Relaxed structures from a DFT study of Si substituting for Ni at the coincidence interface of Si-terminated NiSi2(111) with Ta-terminated WC-type TaN(0001)

They can include metastable forms and reference structures, such as a clean host or a free molecule. Learned potentials proposed many of the starting structures, and made any amorphous part.

A slab (N36Ni34Si71Ta48), relaxed in r2SCAN with the first 45 atoms held:
189
Lattice="9.52 3.2978 0 -7.616 6.5957 0 0 0 37.73" pbc="T T F"
N -1.901 5.497 13.609
N 4.792 1.668 13.718
N -0.963 2.733 13.705
N 0.956 4.913 13.718
N -4.764 6.067 13.705
N 5.685 6.612 13.718
N 0.023 7.691 13.705
N 0.003 0 13.788
N 1.926 2.192 13.76
N 6.664 3.868 13.76
N 3.811 4.398 13.818
N 2.843 7.133 13.76
Ta -2.244 3.912 15.079
Ta -0.357 5.992 15.079
Ta -3.102 6.586 15.079
Ta 6.405 2.235 15.177
Ta 0.641 3.232 15.177
Ta 4.386 7.726 15.177
Ta -1.255 1.158 15.26
Ta 3.573 2.709 15.299
Ta 5.392 5.036 15.299
Ta 2.468 5.448 15.299
Ta -5.982 7.107 15.26
Ta 1.534 8.226 15.26
Si 0.003 0 17.331
Si 5.538 3.339 17.341
Si 2.03 3.431 17.341
Si 3.864 6.423 17.341
Si -1.952 3.1 17.37
Si -3.952 6.74 17.37
Si 0.2 6.652 17.37
Ni -1.901 5.497 17.716
Ni 0.037 2.179 18.001
Ni -5.744 5.477 18.001
Ni 0.003 8.835 18.001
Ni 3.757 2.242 18.319
Ni 5.705 5.429 18.319
Ni 1.97 5.522 18.319
Si -3.797 4.417 18.76
Si -0.018 4.395 18.76
Si -1.888 7.679 18.76
Si 1.878 1.1 18.882
Si 7.633 4.373 18.882
Si 1.921 7.72 18.882
Si 3.811 4.398 19.055
Ta 1.588 0.552 6.509
Ta -1.267 1.099 6.509
Ta 6.35 2.201 6.506
Ta 3.493 2.751 6.511
Ta 0.638 3.298 6.506
Ta -2.219 3.847 6.499
Ta -5.076 4.398 6.506
Ta 5.396 4.947 6.511
Ta 2.543 5.497 6.511
Ta -0.313 6.048 6.499
Ta -3.172 6.598 6.499
Ta 1.59 8.246 6.509
N 0.003 0.001 7.983
N 4.763 1.654 7.977
N 1.908 2.199 7.982
N -0.948 2.747 7.976
N 6.666 3.85 7.982
N 3.811 4.398 7.985
N 0.958 4.946 7.977
N -1.901 5.498 7.968
N -4.76 6.048 7.976
N 5.712 6.595 7.977
N 2.858 7.145 7.982
N 0.005 7.698 7.976
Ta 1.588 0.551 9.402
Ta -1.267 1.099 9.402
Ta 6.35 2.202 9.396
Ta 3.494 2.751 9.406
Ta 0.639 3.297 9.396
Ta -2.22 3.846 9.383
Ta -5.077 4.397 9.396
Ta 5.396 4.947 9.406
Ta 2.543 5.496 9.406
Ta -0.312 6.047 9.383
Ta -3.172 6.599 9.383
Ta 1.59 8.246 9.402
N 4.764 1.66 10.845
N -0.948 2.742 10.842
N 0.963 4.942 10.844
N -1.901 5.497 10.819
N -4.764 6.049 10.842
N 5.706 6.593 10.844
N 0.008 7.701 10.842
N 0.003 0.001 10.861
N 1.912 2.198 10.858
N 6.666 3.853 10.858
N 3.811 4.398 10.869
N 2.855 7.143 10.858
Ta 1.588 0.554 12.315
Ta 6.357 2.21 12.296
Ta 3.499 2.755 12.328
Ta 0.643 3.287 12.296
Ta -2.226 3.841 12.256
Ta 8.251 4.394 12.315
Ta 5.39 4.949 12.328
Ta 2.544 5.489 12.328
Ta -0.304 6.044 12.256
Ta -3.173 6.607 12.256
Ta 4.433 7.697 12.296
Ta 1.593 8.245 12.315
Si -1.899 5.497 20.217
Si 0.002 2.198 20.357
Si -5.71 5.499 20.358
Si 0.007 8.794 20.355
Si 3.803 2.22 20.544
Si 1.932 5.492 20.545
Si 5.702 5.477 20.545
Ni -3.796 4.439 21.148
Ni -0.035 4.383 21.149
Ni -1.867 7.669 21.145
Ni 1.873 1.079 21.217
Ni 7.655 4.377 21.216
Ni 1.905 7.732 21.216
Ni 3.812 4.395 21.385
Si -1.914 3.299 21.963
Si 1.874 3.287 21.995
Si 5.743 3.274 21.995
Si -7.612 6.593 22.033
Si -3.794 6.608 21.961
Si 0.007 6.581 21.966
Si 3.819 6.628 21.99
Si 1.894 1.087 23.547
Si -3.797 4.421 23.505
Si -0.016 4.391 23.506
Si 7.644 4.392 23.547
Si -1.881 7.681 23.501
Si 1.902 7.711 23.547
Si 3.814 4.394 23.641
Ni -1.914 3.297 24.297
Ni 1.877 3.287 24.325
Ni 5.746 3.28 24.324
Ni -3.797 6.615 24.296
Ni 0.007 6.584 24.306
Ni 3.816 6.625 24.314
Ni -7.609 6.59 24.37
Si -0.017 2.196 25.116
Si 3.812 2.206 25.094
Si -5.691 5.507 25.117
Si -1.91 5.495 25.091
Si 1.907 5.499 25.093
Si 5.714 5.5 25.095
Si 0.011 8.777 25.125
Si -1.903 3.3 26.641
Si -3.805 6.6 26.64
Si -0.003 6.59 26.65
Si 1.895 3.294 26.663
Si 5.726 3.293 26.662
Si -7.609 6.59 26.687
Si 3.814 6.604 26.653
Ni -0.004 2.193 27.433
Ni 3.812 2.209 27.41
Ni -5.689 5.491 27.437
Ni -1.916 5.493 27.412
Ni 1.9 5.498 27.408
Ni 5.718 5.505 27.413
Ni 0.005 8.782 27.45
Si 1.908 1.102 28.211
Si -0.002 4.4 28.204
Si 3.808 4.4 28.202
Si 7.611 4.392 28.218
Si -1.906 7.689 28.215
Si 1.915 7.694 28.219
Si -3.803 4.393 28.359
Si 0.022 2.167 29.815
Si 3.823 2.228 29.802
Si -5.623 5.448 29.791
Si -1.984 5.443 29.777
Si 1.871 5.489 29.801
Si 5.714 5.585 29.778
Si 0.003 8.784 29.82
Ni 1.959 1.069 30.495
Ni -0.051 4.365 30.487
Ni 7.588 4.415 30.503
Ni 3.809 4.455 30.485
Ni -1.915 7.652 30.5
Ni 1.946 7.701 30.503
Si -0.001 0.023 31.215
Si 1.906 3.299 31.233
Si 5.687 3.276 31.21
Si -2.069 3.384 31.229
Si -3.8 6.399 31.235
Si 0.027 6.582 31.215
Si 3.979 6.693 31.23
Si -3.801 4.388 32.585
